Relaxed structures from a DFT study of a Si dangling bond (backed by three Si) near the interface of nitrided SiO2 on Si(001)

They can include metastable forms and reference structures, such as a clean host or a free molecule. Learned potentials proposed many of the starting structures, and made any amorphous part.

A periodic cell (H9N18O158Si338, charge -1), relaxed in HSE06:
523
Lattice="12.1738 12.1738 0 -12.1738 12.1738 0 0.1774 0.0424 29.7856" pbc="T T T"
O 0.736 5.747 0.162
O -7.297 9.831 0.187
O 4.876 9.832 0.188
O 0.735 17.921 0.162
Si -1.473 11.729 0.345
Si 10.702 11.73 0.345
O -4.958 14.762 0.336
O 7.216 14.762 0.336
Si -10.56 12.468 0.38
Si 1.613 12.467 0.38
Si 4.021 5.372 0.579
Si -1.406 7.878 0.618
Si -5.805 10.361 0.626
Si 6.369 10.361 0.626
Si -3.411 15.218 0.577
Si 8.764 15.218 0.577
Si 4.02 17.546 0.58
Si -1.406 20.054 0.618
O 1.286 3.394 0.665
Si -8.748 9.27 0.731
Si 3.426 9.271 0.732
Si -6.393 14.086 0.682
Si 5.782 14.085 0.683
O 1.285 15.568 0.666
Si -3.677 6.987 0.751
Si -3.676 19.162 0.751
Si 0.071 6.333 1.581
Si 0.07 18.509 1.581
Si 1.41 2.199 1.775
Si -1.23 9.879 1.82
Si -2.381 13.431 1.753
Si 9.794 13.431 1.753
Si 1.409 14.373 1.775
Si -1.23 22.053 1.821
Si -3.561 4.957 1.909
Si 3.753 7.285 1.894
Si -4.823 8.638 1.917
Si 7.351 8.638 1.917
Si -7.318 15.833 1.924
Si 4.855 15.832 1.924
Si -3.562 17.131 1.909
Si 3.754 19.459 1.894
Si -9.752 10.931 1.968
Si 2.422 10.931 1.969
Si -6.071 12.206 2.016
Si 6.103 12.205 2.017
Si -0.532 1.837 3.123
Si -1.614 5.438 3.109
Si 1.836 6.753 3.141
Si -0.533 14.01 3.122
Si -1.614 17.612 3.108
Si 1.837 18.928 3.141
Si -4.147 12.785 3.231
Si 8.027 12.786 3.231
Si -5.436 16.493 3.217
Si 6.738 16.493 3.216
Si -6.616 7.913 3.256
Si 5.558 7.913 3.255
Si -3.006 9.283 3.256
Si 9.167 9.283 3.256
Si 0.598 10.3 3.255
Si -7.936 11.637 3.31
Si 4.238 11.637 3.31
Si -9.093 15.138 3.27
Si 3.08 15.138 3.269
Si 0.599 22.474 3.255
Si 0.037 0.019 4.544
Si -1.117 3.647 4.539
Si 2.431 4.881 4.5
Si -2.317 7.326 4.456
Si 0.037 12.193 4.543
Si -4.795 14.643 4.547
Si 7.38 14.644 4.547
Si -1.118 15.82 4.538
Si 2.43 17.055 4.499
Si -2.317 19.5 4.457
Si -6.025 6.102 4.615
Si 1.251 8.505 4.599
Si -7.276 9.755 4.578
Si 4.898 9.755 4.577
Si -6.025 18.276 4.615
Si 1.251 20.679 4.599
Si -3.596 11.023 4.672
Si 8.579 11.024 4.672
Si -8.472 13.413 4.703
Si 3.701 13.413 4.702
Si -2.966 3.077 5.903
Si 0.664 4.275 5.926
Si 4.271 5.484 5.893
Si -4.146 6.72 5.879
Si -0.574 7.916 5.93
Si -9.087 9.131 5.937
Si 3.088 9.129 5.936
Si -5.452 10.376 5.949
Si 6.722 10.375 5.949
Si -2.967 15.25 5.902
Si 0.663 16.448 5.925
Si 4.27 17.66 5.892
Si -4.146 18.893 5.879
Si -0.573 20.09 5.93
Si -1.744 11.608 5.971
Si 10.43 11.607 5.972
Si -10.336 12.79 5.966
Si 1.837 12.79 5.965
Si -6.599 14.029 5.961
Si 5.574 14.03 5.96
Si 1.264 2.465 7.303
Si -3.571 4.906 7.271
Si 0.047 6.099 7.286
Si 3.692 7.298 7.286
Si -4.799 8.531 7.263
Si 7.374 8.53 7.263
Si -1.155 9.749 7.296
Si -9.7 10.953 7.296
Si 2.474 10.951 7.292
Si -6.032 12.192 7.317
Si 6.141 12.192 7.315
Si -2.369 13.438 7.295
Si 9.807 13.438 7.294
Si 1.262 14.639 7.302
Si -7.257 15.86 7.285
Si 4.916 15.861 7.284
Si -3.574 17.078 7.271
Si 0.046 18.272 7.285
Si 3.692 19.473 7.285
Si -1.155 21.921 7.298
Si -6.637 7.913 8.623
Si 5.539 7.908 8.625
Si -2.993 9.149 8.643
Si 9.181 9.143 8.644
Si -7.873 11.577 8.649
Si 4.301 11.575 8.646
Si -4.189 12.799 8.646
Si 7.985 12.798 8.642
Si -5.422 16.482 8.63
Si 6.752 16.486 8.627
Si -0.554 1.865 8.663
Si 3.096 3.065 8.655
Si -1.764 5.512 8.656
Si 1.871 6.702 8.657
Si 0.672 10.332 8.662
Si -0.555 14.04 8.664
Si 3.094 15.242 8.652
Si -1.765 17.684 8.653
Si 1.869 18.877 8.653
Si 0.67 22.507 8.665
Si -1.138 3.702 10.01
Si 2.509 4.897 10.03
Si -6.023 6.122 10.024
Si 6.149 6.116 10.027
Si -2.387 7.333 10.023
Si 1.261 8.51 10.038
Si -7.271 9.732 9.991
Si 4.902 9.731 9.988
Si -3.598 10.967 10.003
Si 8.578 10.965 9.999
Si -12.107 12.185 9.983
Si 0.064 12.181 9.979
Si -8.486 13.403 9.997
Si 3.685 13.402 9.991
Si -4.807 14.638 9.97
Si 7.369 14.64 9.962
Si -1.146 15.875 10.01
Si 2.507 17.073 10.028
Si -2.39 19.499 10.026
Si 1.262 20.682 10.038
Si -2.98 3.094 11.319
Si 6.732 10.34 11.329
Si -5.446 10.351 11.335
Si -1.747 11.566 11.331
Si 10.426 11.565 11.33
Si -6.643 14.023 11.307
Si 5.53 14.026 11.295
Si -2.98 15.262 11.326
Si 0.689 4.278 11.387
Si 4.328 5.531 11.41
Si -4.203 6.724 11.4
Si -0.574 7.931 11.407
Si 3.087 9.123 11.391
Si -10.299 12.772 11.368
Si 1.871 12.776 11.362
Si 0.681 16.459 11.381
Si 4.326 17.718 11.406
Si -4.203 18.878 11.406
Si -0.575 20.1 11.402
Si 3.085 21.3 11.391
Si -6.091 12.182 12.646
Si 6.084 12.18 12.627
Si -2.338 13.424 12.614
Si 9.844 13.433 12.61
Si 1.327 2.439 12.72
Si -3.585 4.874 12.739
Si 7.34 8.546 12.739
Si -4.835 8.559 12.744
Si -9.738 10.938 12.75
Si 2.423 10.936 12.741
Si 1.309 14.615 12.71
Si -7.186 15.845 12.689
Si 4.986 15.849 12.673
Si 0.046 6.092 12.75
Si 3.711 7.353 12.822
Si -1.181 9.776 12.758
Si -3.598 17.028 12.759
Si 0.04 18.265 12.754
Si 3.714 19.537 12.826
Si -1.173 21.948 12.753
Si 7.966 12.833 13.838
Si -4.213 12.848 13.853
Si -0.521 1.811 14.026
Si 4.272 11.553 14.027
Si -0.531 13.987 14.027
Si -8.966 15.195 14.035
Si 3.189 15.229 14.008
Si -1.756 5.421 14.12
Si 1.83 6.729 14.141
Si -3.023 9.203 14.1
Si 9.162 9.178 14.086
Si -7.907 11.58 14.05
Si -5.397 16.373 14.137
Si 6.772 16.426 14.103
Si -1.76 17.583 14.122
Si 1.825 18.912 14.136
Si -6.61 8.002 14.198
Si 5.57 7.967 14.19
Si 0.61 10.356 14.185
Si 0.614 22.53 14.18
Si 2.533 4.833 15.35
Si -3.679 11.142 15.307
Si 8.541 11.131 15.287
Si 7.415 14.531 15.342
Si -2.39 7.3 15.36
Si -8.313 13.411 15.426
Si 3.756 13.396 15.366
Si -4.868 14.451 15.403
Si 2.514 17.016 15.353
Si -2.389 19.462 15.368
Si -1.123 3.565 15.471
Si 4.965 9.877 15.536
Si 0.003 12.225 15.516
Si 12.209 12.232 15.514
Si -1.152 15.724 15.482
Si -6.008 18.203 15.481
Si 6.161 18.231 15.475
Si 1.181 8.524 15.587
Si -7.196 9.915 15.557
Si 1.184 20.705 15.587
Si 5.762 13.444 16.595
Si -2.861 14.576 16.64
Si 9.374 14.579 16.65
Si 0.89 3.86 16.69
Si 4.172 5.822 16.71
Si -4.249 6.98 16.707
Si 6.631 11.216 16.666
Si -5.598 11.358 16.7
Si -2.074 12.182 16.671
Si 10.131 12.179 16.668
Si -10.263 13.101 16.704
Si 1.858 13.088 16.719
Si 0.865 16.033 16.687
Si 4.167 18.004 16.701
Si -4.253 19.145 16.712
Si 3.19 8.893 16.795
Si 3.2 21.08 16.784
Si -0.802 8.088 16.869
H -1.38 9.46 16.923
Si -6.467 13.591 16.921
Si -0.799 20.261 16.867
H -1.385 21.631 16.92
O 3.713 7.363 17.005
O -4.935 8.487 16.988
O 7.233 8.481 17.006
O 3.707 19.54 16.999
O 1.392 2.4 17.253
O 1.39 14.575 17.255
O 0.716 17.051 17.949
O 0.723 4.877 17.952
O -9.856 12.151 17.985
O 2.327 12.151 17.987
H 5.589 14 17.963
O -3.159 15.381 18.088
O 9.033 15.38 18.086
O 4.226 5.182 18.211
N -2.202 11.352 18.228
N 9.974 11.355 18.223
O 4.232 17.35 18.198
N -4.975 10.821 18.332
N 7.199 10.804 18.328
N -9.161 9.493 18.432
N 3.016 9.494 18.438
O 0.424 10.468 18.38
O 0.422 22.637 18.379
Si -5.13 9.126 18.479
Si 7.043 9.103 18.505
Si -10.211 10.803 18.802
Si 1.96 10.801 18.808
Si -3.766 6.701 19.002
O -6.599 8.757 19.015
O 5.573 8.754 19.039
Si -3.763 18.859 19.006
Si -3.693 11.67 19.081
Si 8.483 11.672 19.068
Si -0.987 7.474 19.222
Si -0.975 10.584 19.189
Si -0.987 19.645 19.22
Si -0.972 22.753 19.19
O -3.944 13.268 19.312
O 8.199 13.272 19.27
O -4.042 8.292 19.376
O 8.134 8.278 19.394
Si 0.839 5.228 19.52
O -5.017 5.848 19.548
Si -3.796 14.872 19.488
Si 8.386 14.874 19.484
Si 0.839 17.403 19.517
O -5.017 18.013 19.549
Si 4.073 8.745 19.605
Si -8.093 8.75 19.591
Si 3.81 5.598 19.722
N -2.227 6.215 19.66
O 0.423 6.794 19.697
Si 3.814 17.776 19.709
N -2.221 18.383 19.659
O 0.425 18.97 19.695
O 3.718 7.201 19.938
O -5.262 15.461 19.893
O 6.913 15.468 19.861
O 3.73 19.375 19.926
N -1.207 9.022 20.038
N -1.214 21.195 20.037
O 2.338 4.996 20.069
O 2.343 17.172 20.055
O -0.293 4.354 20.28
O -0.286 16.528 20.283
O -10.195 11.045 20.401
O 1.982 11.052 20.403
O -0.821 11.702 20.376
O 11.345 11.701 20.374
Si -5.628 16.902 20.538
Si 6.547 16.906 20.528
O -3.396 11.143 20.594
O 8.766 11.159 20.585
Si -1.81 4.808 20.685
O 4.949 4.933 20.666
Si -1.806 16.975 20.687
O 4.949 17.098 20.652
N -2.784 3.308 20.779
N -2.78 15.484 20.781
O -8.134 9.614 20.969
O 4.036 9.617 20.977
Si -2.078 11.68 21.398
Si 10.089 11.681 21.395
Si -9.259 10.576 21.628
Si 2.912 10.581 21.636
Si -1.443 9.029 21.771
Si -1.448 21.2 21.77
O -4.851 17.166 21.941
O 7.32 17.152 21.935
O -2.335 13.078 22.066
O 9.831 13.08 22.059
O -1.685 5.336 22.235
O -2.75 8.207 22.241
O -1.678 17.512 22.234
O -2.754 20.378 22.243
O -8.699 11.93 22.307
O 3.476 11.935 22.309
Si -2.861 14.575 22.285
Si 9.309 14.576 22.288
O -1.685 10.508 22.413
O 10.472 10.507 22.408
O -0.145 8.484 22.579
O -0.148 20.664 22.576
O 2.146 9.723 22.757
O 2.15 21.89 22.752
O -4.318 14.398 23.022
O 7.852 14.399 23.021
O -6.334 12.684 23.077
O 5.839 12.685 23.079
O -1.795 3.006 23.322
O -1.795 15.181 23.324
Si -5.132 5.642 23.379
Si -5.132 17.822 23.385
Si -1.192 4.484 23.524
O 5.444 5.55 23.474
O -4.728 7.202 23.534
Si -1.191 16.658 23.525
O 5.445 17.719 23.468
O -4.73 19.382 23.547
O 0.415 4.44 23.624
Si 0.928 9.121 23.608
Si -7.867 12.483 23.559
Si 4.307 12.485 23.563
O 0.416 16.613 23.627
Si 0.93 21.297 23.604
Si -3.432 8.17 23.716
Si -3.433 20.346 23.721
O 2.892 5.254 24.01
Si -5.188 13.401 23.973
Si 6.985 13.403 23.976
O 2.894 17.427 24.009
O -8.33 13.929 24.161
O 3.844 13.931 24.164
O -3.8 9.643 24.315
O 8.375 9.648 24.314
O -4.396 4.772 24.532
O -4.398 16.949 24.539
Si 4.369 5.435 24.638
O 1.397 7.927 24.59
O 0.356 10.286 24.56
O -4.269 12.242 24.574
O 7.908 12.245 24.573
Si 4.371 17.609 24.636
O 1.39 20.102 24.589
O 0.359 22.465 24.554
Si 1.57 4.652 24.721
H -2.506 7.542 24.652
O -8 11.39 24.747
O 4.173 11.39 24.749
Si 1.572 16.827 24.722
H -2.502 19.722 24.655
O -1.821 5.028 24.905
O -1.821 17.204 24.905
O -1.903 11.436 25.092
O 10.273 11.439 25.09
Si -3.458 10.991 25.16
Si 8.719 10.994 25.161
O -5.994 14.134 25.217
O 6.18 14.135 25.22
Si -7.55 14.63 25.428
Si 4.624 14.632 25.432
O 4.522 6.782 25.519
O -7.517 16.25 25.471
O 4.66 16.252 25.472
O 4.527 18.958 25.512
O 1.885 3.312 25.558
Si -3.215 4.635 25.637
O 1.889 15.487 25.559
Si -3.214 16.811 25.639
Si -0.528 10.91 25.742
Si -0.525 23.085 25.738
O 1.104 5.669 25.863
O -6.82 9.388 25.917
O 5.353 9.387 25.917
O 1.108 17.844 25.863
Si 0.882 7.238 25.959
Si 0.88 19.412 25.959
O -0.688 7.422 26.246
Si -7.815 10.657 26.156
Si 4.358 10.656 26.158
O -0.69 19.592 26.249
O -3.127 15.323 26.27
O 9.045 15.321 26.269
Si -6.92 7.86 26.48
Si 5.253 7.859 26.482
O -11.848 12.045 26.502
O 0.325 12.045 26.503
O -9.194 10.013 26.727
O 2.979 10.012 26.728
O -3.82 10.774 26.72
O 8.356 10.776 26.72
O -3.484 5.65 26.842
O -5.45 7.362 26.844
O 6.724 7.361 26.844
O -3.48 17.826 26.845
O -0.923 9.862 26.898
N -8.396 14.231 26.901
N 3.779 14.232 26.904
O -0.922 22.034 26.891
Si 2.29 2.936 27.081
Si 2.29 15.111 27.082
O 1.676 7.807 27.229
O 1.674 19.984 27.228
O -2.969 8.185 27.261
Si -1.373 8.392 27.333
O -7.334 11.758 27.26
O 4.839 11.758 27.26
O -2.97 20.362 27.262
Si -1.374 20.567 27.332
Si -4.034 7.001 27.503
O -1.375 13.685 27.493
O 10.799 13.684 27.491
Si -4.033 19.175 27.503
Si 9.392 14.449 27.599
Si -2.782 14.45 27.599
O 1.156 2.01 27.717
Si 2.856 8.746 27.74
O 1.157 14.183 27.717
Si 2.856 20.921 27.738
Si 0.062 0.847 27.768
O 4.272 7.948 27.769
Si 0.062 13.021 27.769
H -4.904 13.524 27.796
H 7.27 13.524 27.802
O 4.27 20.119 27.765
N -3.94 13.229 27.865
N 8.235 13.228 27.867
O 2.328 4.232 28.076
Si -3.729 11.556 28.135
Si 8.445 11.556 28.136
Si -7.967 13.035 28.057
Si 4.207 13.034 28.058
O 2.328 16.406 28.078
O -0.851 8.092 28.816
O -0.851 20.272 28.817
O -2.646 3.314 28.853
O -2.307 11.343 28.905
O 9.868 11.341 28.906
O -2.646 15.488 28.853
O -9.227 12.613 28.987
O 2.947 12.613 28.988
O -6.832 13.664 29.022
O 5.344 13.662 29.023
O -4.215 6.772 29.076
O -4.865 10.86 29.052
O 7.31 10.859 29.052
O -4.216 18.948 29.077
H 5.099 5.619 29.201
H 5.097 17.79 29.202
O 2.568 21.361 29.25
O 2.567 9.188 29.251
N 0.211 0.119 29.355
N 0.211 12.293 29.355
Si 2.081 4.684 29.631
Si 2.08 16.858 29.633
